Relaxed structures from a DFT study of F in place of O at the 180° domain wall on (100) in polar orthorhombic (Pca21) HfO2

They can include metastable forms and reference structures, such as a clean host or a free molecule. Learned potentials proposed many of the starting structures, and made any amorphous part.

The defect with the wall at one place (FHf64O127, charge +1), relaxed in r2SCAN+rVV10:
192
Lattice="5.0433 5.0175 0 -5.0433 5.0175 0 -0.0796 -0.0986 41.7542" pbc="T T T"
Hf 0.085 4.923 0.163
Hf 0.085 9.941 0.163
O -2.803 5.774 0.608
O 2.24 5.774 0.608
O -1.253 3.403 1.256
O -1.253 8.421 1.256
O 1.268 3.591 1.362
O 1.268 8.609 1.362
O -0.484 0.785 1.946
O -0.484 5.803 1.946
Hf -2.416 4.888 2.426
Hf 2.627 4.888 2.426
Hf 0.056 2.564 2.766
Hf 0.056 7.582 2.766
O -3.095 6.623 3.244
O 1.948 6.623 3.244
O -1.181 3.942 3.85
O 3.862 3.942 3.85
O -3.709 3.928 3.98
O 1.334 3.928 3.98
O -0.606 1.589 4.53
O -0.606 6.606 4.53
Hf -2.449 2.564 5.025
Hf -2.449 7.582 5.025
Hf 0.073 4.891 5.372
Hf 0.073 9.909 5.372
O -3.132 5.875 5.889
O 1.911 5.875 5.889
O -1.192 3.525 6.444
O -1.192 8.543 6.444
O 1.332 3.527 6.599
O 1.332 8.544 6.599
O -0.612 0.857 7.146
O -0.612 5.875 7.146
Hf -2.451 4.903 7.638
Hf 2.592 4.903 7.638
Hf 0.066 2.571 7.98
Hf 0.066 7.588 7.981
O -3.14 6.608 8.514
O 1.904 6.608 8.514
O -1.195 3.941 9.055
O 3.849 3.942 9.055
O -3.716 3.945 9.215
O 1.327 3.946 9.214
O -0.62 1.597 9.763
O -0.62 6.615 9.763
Hf -2.456 2.573 10.248
Hf 2.587 2.573 10.248
Hf 0.063 4.904 10.591
Hf 0.064 9.923 10.59
O -3.145 5.889 11.133
O 1.897 5.89 11.133
O -1.199 3.543 11.671
O -1.199 8.562 11.67
O 1.323 3.533 11.829
O 1.324 8.553 11.829
O -0.62 0.87 12.384
O -0.621 5.889 12.384
Hf -2.461 4.915 12.859
Hf 2.582 4.915 12.859
Hf 0.06 2.582 13.205
Hf 0.06 7.606 13.199
O 1.898 6.622 13.749
O -3.143 6.619 13.751
O -1.203 3.949 14.284
O 3.841 3.951 14.287
O -3.729 3.964 14.443
O 1.32 3.963 14.432
O -0.615 1.611 15.022
O -0.618 6.636 15.01
Hf -2.466 2.583 15.471
Hf 2.586 2.584 15.464
Hf -4.985 4.908 15.828
Hf 0.058 4.923 15.802
O -3.146 5.891 16.372
O 1.902 5.894 16.361
O -1.197 3.557 16.895
O -1.209 8.582 16.909
O 1.327 3.54 17.002
O 1.324 8.546 17.038
O -0.584 0.859 17.709
O -0.584 5.84 17.665
Hf -2.483 4.905 18.095
Hf 2.554 4.931 18.104
Hf 0.115 2.633 18.342
Hf 0.061 7.603 18.418
O -2.991 6.704 18.908
O 2.008 6.688 18.944
O -1.3 3.737 19.541
O 3.743 3.877 19.535
O -3.825 4.098 19.625
O 1.209 4.071 19.598
F -0.017 1.674 20.289
O -0.234 6.745 20.288
Hf 2.552 2.548 20.705
Hf -2.625 2.582 20.737
Hf -0.146 4.857 21.038
Hf -0.114 9.784 21.108
O -2.209 5.707 21.469
O 2.96 5.785 21.463
O 1.202 3.376 22.092
O 1.164 8.403 22.146
O -1.335 3.507 22.222
O -1.326 8.531 22.25
O 0.492 0.763 22.78
O 0.512 5.777 22.767
Hf -2.65 4.842 23.335
Hf 2.388 4.846 23.311
Hf -0.1 2.515 23.657
Hf -0.104 7.508 23.7
O -1.967 6.563 24.115
O 3.063 6.569 24.113
O -3.903 3.892 24.714
O 1.144 3.897 24.702
O -1.372 3.876 24.843
O 3.665 3.872 24.848
O 0.57 1.533 25.378
O 0.574 6.542 25.391
Hf -2.63 2.52 25.935
Hf 2.402 2.522 25.937
Hf -0.119 4.839 26.282
Hf -0.12 9.865 26.278
O -1.957 5.823 26.747
O 3.087 5.824 26.752
O 1.141 3.47 27.31
O 1.142 8.487 27.309
O -1.38 3.481 27.465
O -1.381 8.5 27.466
O 0.566 0.814 28
O 0.564 5.828 28.003
Hf -2.643 4.851 28.546
Hf 2.402 4.851 28.549
Hf -0.122 2.515 28.892
Hf -0.122 7.534 28.888
O -1.961 6.562 29.372
O 3.084 6.562 29.373
O -3.907 3.897 29.921
O 1.137 3.896 29.922
O -1.384 3.89 30.081
O 3.66 3.89 30.082
O 0.564 1.542 30.619
O 0.564 6.56 30.619
Hf -2.647 2.529 31.159
Hf 2.397 2.528 31.159
Hf -0.127 4.859 31.5
Hf -0.127 9.876 31.501
O -1.963 5.836 31.99
O 3.08 5.836 31.99
O 1.133 3.488 32.537
O 1.133 8.506 32.537
O -1.389 3.491 32.697
O -1.389 8.509 32.697
O 0.556 0.825 33.238
O 0.556 5.843 33.238
Hf -2.649 4.863 33.769
Hf 2.394 4.863 33.769
Hf -0.132 2.53 34.111
Hf -0.132 7.547 34.111
O -1.971 6.576 34.607
O 3.072 6.576 34.607
O -3.915 3.906 35.152
O 1.128 3.906 35.152
O -1.392 3.908 35.307
O 3.652 3.908 35.307
O 0.548 1.558 35.863
O 0.548 6.575 35.863
Hf -2.657 2.542 36.377
Hf 2.386 2.542 36.377
Hf -0.134 4.868 36.723
Hf 4.909 4.868 36.723
O -1.977 5.844 37.221
O 3.066 5.844 37.221
O 1.126 3.505 37.771
O 1.126 8.523 37.771
O -1.402 3.49 37.901
O -1.402 8.508 37.901
O 0.512 0.809 38.507
O 0.512 5.827 38.507
Hf -2.64 4.869 38.982
Hf 2.403 4.869 38.982
Hf -0.167 2.545 39.322
Hf -0.167 7.563 39.322
O -2.099 6.648 39.806
O 2.944 6.648 39.806
O -3.852 3.842 40.389
O 1.192 3.842 40.389
O -1.331 4.029 40.496
O 3.712 4.029 40.496
O 0.221 1.659 41.144
O 0.221 6.677 41.144
Hf -2.669 2.51 41.585
Hf 2.375 2.51 41.586

The defect with the wall at one place (FHf64O127, charge +1), relaxed in r2SCAN+rVV10:
192
Lattice="5.0433 5.0175 0 -5.0433 5.0175 0 -0.0796 -0.0986 41.7542" pbc="T T T"
Hf -4.946 4.928 0.161
Hf 0.098 4.928 0.161
O -2.791 5.778 0.606
O 2.253 5.778 0.606
O -1.239 3.405 1.253
O -1.239 8.423 1.253
O 1.281 3.595 1.359
O 1.281 8.613 1.359
O -0.47 0.787 1.944
O -0.47 5.805 1.944
Hf -2.401 4.889 2.424
Hf 2.642 4.889 2.424
Hf 0.072 2.566 2.763
Hf 0.072 7.584 2.763
O -3.079 6.624 3.242
O 1.964 6.625 3.242
O -1.164 3.943 3.847
O 3.879 3.943 3.847
O -3.691 3.928 3.977
O 1.352 3.929 3.977
O -0.587 1.589 4.528
O -0.587 6.606 4.528
Hf -2.431 2.563 5.022
Hf -2.431 7.581 5.022
Hf 0.093 4.891 5.369
Hf 0.093 9.908 5.369
O -3.111 5.873 5.887
O 1.932 5.873 5.887
O -1.17 3.523 6.44
O -1.17 8.54 6.441
O 1.353 3.525 6.595
O 1.353 8.542 6.595
O -0.591 0.854 7.142
O -0.59 5.872 7.142
Hf -2.428 4.899 7.634
Hf 2.615 4.899 7.634
Hf 0.09 2.567 7.976
Hf 0.09 7.584 7.976
O -3.116 6.603 8.511
O 1.928 6.603 8.511
O -1.169 3.936 9.05
O 3.874 3.937 9.051
O -3.69 3.939 9.211
O 1.353 3.939 9.21
O -0.594 1.591 9.758
O -0.594 6.608 9.758
Hf -2.428 2.566 10.244
Hf -2.429 7.584 10.245
Hf -4.952 4.9 10.585
Hf 0.091 4.899 10.586
O -3.118 5.883 11.13
O 1.926 5.883 11.131
O -1.168 3.535 11.663
O -1.169 8.553 11.666
O 1.354 3.527 11.826
O 1.355 8.547 11.828
O -0.593 0.862 12.376
O -0.593 5.882 12.376
Hf -2.428 4.905 12.855
Hf 2.614 4.905 12.857
Hf 0.091 2.571 13.198
Hf 0.092 7.597 13.195
O 1.924 6.607 13.749
O -3.115 6.605 13.75
O -1.168 3.937 14.273
O 3.876 3.942 14.287
O -3.692 3.948 14.45
O 1.355 3.946 14.435
O -0.587 1.593 15.005
O -0.593 6.621 14.992
Hf -2.43 2.568 15.47
Hf -2.424 7.585 15.461
Hf -4.948 4.898 15.826
Hf 0.094 4.917 15.793
O -3.12 5.891 16.379
O 1.931 5.886 16.367
O -1.16 3.549 16.87
O -1.167 8.552 16.915
O 1.362 3.537 17.026
O 1.359 8.545 17.067
O -0.584 5.862 17.621
O -0.592 0.869 17.657
Hf -2.426 4.894 18.102
Hf 2.614 4.911 18.103
Hf 0.132 2.617 18.34
Hf 0.085 7.585 18.439
O -3.147 6.59 18.98
O 1.947 6.609 18.986
O -1.178 3.829 19.502
O 1.335 3.917 19.638
O 3.866 3.948 19.552
O -3.711 3.934 19.671
O -0.594 6.593 20.229
F -0.561 1.561 20.258
Hf -2.514 2.591 20.749
Hf -2.45 7.554 20.726
Hf 0.092 4.87 21.061
Hf 0.087 9.786 21.144
O 1.98 5.818 21.53
O -3.117 5.814 21.563
O -1.201 3.506 22.098
O 1.323 3.477 22.227
O -1.199 8.503 22.16
O 1.303 8.476 22.237
O -0.515 0.804 22.854
O -0.476 5.775 22.896
Hf -2.436 4.889 23.357
Hf 2.576 4.883 23.351
Hf 0.115 2.567 23.677
Hf 0.087 7.551 23.715
O -2.777 6.728 24.053
O 2.196 6.721 24.052
O -1.288 3.771 24.785
O 3.751 3.802 24.798
O -3.814 4.115 24.782
O 1.227 4.113 24.795
O 0.252 1.694 25.515
O 0.212 6.718 25.553
Hf -2.68 2.558 25.957
Hf 2.374 2.558 25.963
Hf -0.13 4.867 26.298
Hf -0.124 9.899 26.287
O -2.086 5.786 26.683
O 2.965 5.799 26.68
O 1.139 3.465 27.354
O 1.139 8.487 27.351
O -1.384 3.514 27.458
O -1.384 8.537 27.46
O 0.512 0.802 28.035
O 0.514 5.814 28.037
Hf -2.662 4.863 28.551
Hf 2.384 4.863 28.55
Hf -0.133 2.537 28.895
Hf -0.134 7.555 28.892
O -1.991 6.591 29.347
O 3.053 6.591 29.349
O -3.915 3.917 29.938
O 1.13 3.918 29.939
O -1.392 3.906 30.079
O 3.651 3.906 30.08
O 0.545 1.565 30.627
O 0.544 6.584 30.627
Hf -2.656 2.543 31.159
Hf 2.389 2.544 31.159
Hf -0.131 4.872 31.502
Hf 4.912 4.872 31.502
O -1.974 5.847 31.982
O 3.069 5.847 31.983
O 1.131 3.498 32.544
O 1.13 8.516 32.543
O -1.391 3.503 32.695
O -1.391 8.521 32.695
O 0.55 0.834 33.24
O 0.551 5.852 33.24
Hf -2.651 4.874 33.768
Hf 2.393 4.874 33.768
Hf -0.132 2.543 34.111
Hf -0.131 7.56 34.111
O -1.972 6.587 34.604
O 3.071 6.587 34.604
O -3.912 3.917 35.154
O 1.131 3.917 35.155
O -1.389 3.919 35.306
O 3.654 3.919 35.306
O 0.55 1.569 35.862
O 0.55 6.587 35.862
Hf -2.652 2.55 36.376
Hf 2.391 2.55 36.376
Hf -0.128 4.877 36.722
Hf 4.915 4.877 36.722
O -1.972 5.852 37.219
O 3.071 5.852 37.219
O 1.133 3.513 37.772
O 1.133 8.53 37.772
O -1.395 3.498 37.9
O -1.395 8.515 37.9
O 0.52 0.816 38.506
O 0.52 5.834 38.506
Hf -2.631 4.875 38.981
Hf 2.412 4.875 38.981
Hf -0.158 2.552 39.321
Hf -0.158 7.57 39.321
O -2.089 6.653 39.804
O 2.955 6.653 39.804
O -3.84 3.847 40.388
O 1.203 3.847 40.388
O -1.321 4.035 40.494
O 3.723 4.035 40.494
O 0.232 1.664 41.141
O 0.232 6.681 41.141
Hf -2.657 2.514 41.584
Hf 2.387 2.514 41.584

The defect with the wall at one place (FHf64O127, charge +1), relaxed in r2SCAN+rVV10:
192
Lattice="5.0433 5.0175 0 -5.0433 5.0175 0 -0.0796 -0.0986 41.7542" pbc="T T T"
Hf -4.944 4.929 0.161
Hf 0.099 4.93 0.161
O -2.79 5.78 0.607
O 2.253 5.78 0.607
O -1.238 3.407 1.253
O -1.238 8.425 1.253
O 1.282 3.596 1.36
O 1.282 8.614 1.36
O -0.469 0.789 1.944
O -0.469 5.806 1.944
Hf -2.4 4.89 2.424
Hf 2.644 4.889 2.424
Hf 0.074 2.567 2.764
Hf 0.074 7.584 2.764
O -3.078 6.624 3.244
O 1.965 6.624 3.243
O -1.163 3.943 3.848
O 3.88 3.943 3.848
O -3.69 3.928 3.978
O 1.353 3.928 3.978
O -0.586 1.588 4.529
O -0.586 6.606 4.529
Hf -2.429 2.563 5.024
Hf -2.429 7.58 5.024
Hf 0.095 4.891 5.37
Hf 0.095 9.908 5.37
O -3.109 5.873 5.889
O 1.934 5.873 5.888
O -1.168 3.522 6.442
O -1.168 8.539 6.442
O 1.355 3.524 6.597
O 1.355 8.542 6.598
O -0.589 0.853 7.144
O -0.589 5.871 7.144
Hf -2.426 4.898 7.636
Hf 2.617 4.898 7.636
Hf 0.092 2.566 7.978
Hf 0.092 7.583 7.979
O -3.114 6.601 8.513
O 1.93 6.601 8.513
O -1.167 3.935 9.052
O 3.876 3.935 9.053
O -3.688 3.937 9.214
O 1.355 3.938 9.213
O -0.592 1.589 9.76
O -0.592 6.607 9.76
Hf -2.427 2.564 10.247
Hf -2.428 7.582 10.247
Hf -4.95 4.898 10.588
Hf 0.093 4.897 10.589
O -3.117 5.881 11.133
O 1.927 5.881 11.133
O -1.167 3.532 11.665
O -1.167 8.55 11.669
O 1.355 3.525 11.829
O 1.357 8.545 11.83
O -0.592 0.859 12.379
O -0.592 5.88 12.378
Hf -2.426 4.902 12.858
Hf 2.615 4.903 12.859
Hf 0.092 2.568 13.201
Hf 0.092 7.594 13.197
O -3.114 6.601 13.752
O 1.924 6.603 13.752
O -1.167 3.933 14.275
O 3.876 3.938 14.29
O 1.356 3.942 14.439
O -3.691 3.944 14.453
O -0.587 1.589 15.006
O -0.594 6.617 14.993
Hf -2.43 2.563 15.473
Hf -2.425 7.581 15.464
Hf -4.949 4.895 15.829
Hf 0.093 4.913 15.795
O -3.122 5.888 16.382
O 1.929 5.883 16.371
O -1.161 3.544 16.872
O -1.168 8.547 16.919
O 1.361 3.534 17.031
O 1.359 8.542 17.073
O -0.588 5.858 17.616
O -0.598 0.865 17.654
Hf -2.426 4.89 18.105
Hf 2.613 4.907 18.106
Hf 0.127 2.612 18.343
Hf 0.08 7.58 18.44
O -3.156 6.582 18.983
O 1.941 6.6 18.993
O -1.181 3.826 19.504
O 1.332 3.91 19.649
O 3.863 3.946 19.557
O -3.714 3.926 19.68
F -0.576 1.546 20.241
O -0.611 6.578 20.211
Hf -2.456 7.545 20.729
Hf -2.519 2.585 20.753
Hf 0.083 4.867 21.066
Hf 0.081 9.779 21.149
O -3.149 5.831 21.58
O 1.941 5.838 21.558
O -1.194 3.479 22.098
O -1.191 8.47 22.162
O 1.329 3.495 22.256
O 1.314 8.494 22.266
O -0.603 0.822 22.802
O -0.579 5.812 22.846
Hf -2.435 4.872 23.368
Hf 2.585 4.856 23.36
Hf 0.084 2.534 23.696
Hf 0.067 7.526 23.741
O -3.081 6.609 24.157
O 1.947 6.602 24.161
O -1.192 3.881 24.733
O 3.846 3.892 24.748
O -3.719 3.927 24.843
O 1.321 3.924 24.85
O -0.493 1.598 25.494
O -0.507 6.613 25.521
Hf -2.449 2.526 25.965
Hf -2.46 7.548 25.975
Hf -4.933 4.846 26.296
Hf 0.114 4.838 26.304
O -2.829 5.699 26.66
O 2.227 5.698 26.662
O 1.229 3.29 27.412
O -1.288 3.623 27.402
O 1.232 8.305 27.406
O -1.29 8.638 27.407
O 0.229 0.69 28.148
O 0.24 5.706 28.15
Hf -2.68 4.854 28.567
Hf 2.37 4.856 28.571
Hf -0.128 2.53 28.905
Hf -0.126 7.548 28.9
O -2.082 6.634 29.293
O 2.96 6.637 29.297
O -3.905 3.943 29.966
O 1.14 3.943 29.968
O -1.384 3.895 30.072
O 3.66 3.894 30.073
O 0.514 1.596 30.651
O 0.513 6.614 30.652
Hf -2.662 2.553 31.16
Hf 2.383 2.552 31.159
Hf -0.133 4.875 31.502
Hf 4.91 4.875 31.503
O -1.99 5.842 31.962
O 3.053 5.842 31.961
O 1.131 3.5 32.553
O 1.131 8.519 32.553
O -1.391 3.509 32.692
O -1.391 8.527 32.692
O 0.542 0.834 33.244
O 0.542 5.851 33.244
Hf -2.653 4.878 33.766
Hf 2.39 4.878 33.766
Hf -0.131 2.548 34.111
Hf -0.132 7.566 34.112
O -1.977 6.595 34.596
O 3.066 6.594 34.596
O -3.911 3.923 35.157
O 1.132 3.924 35.157
O -1.389 3.924 35.304
O 3.654 3.924 35.304
O 0.547 1.575 35.862
O 0.547 6.593 35.862
Hf -2.653 2.554 36.374
Hf 2.391 2.554 36.374
Hf -0.128 4.881 36.722
Hf 4.915 4.881 36.722
O -1.974 5.856 37.217
O 3.069 5.856 37.217
O 1.133 3.516 37.772
O 1.133 8.533 37.771
O -1.394 3.501 37.898
O -1.394 8.519 37.898
O 0.52 0.819 38.505
O 0.52 5.837 38.505
Hf -2.631 4.878 38.98
Hf 2.412 4.878 38.98
Hf -0.157 2.555 39.32
Hf -0.157 7.573 39.32
O -2.088 6.656 39.803
O 2.955 6.656 39.803
O -3.839 3.849 40.388
O 1.204 3.849 40.388
O -1.32 4.038 40.494
O 3.724 4.038 40.494
O 0.234 1.666 41.141
O 0.233 6.683 41.141
Hf -2.656 2.516 41.584
Hf 2.388 2.516 41.584
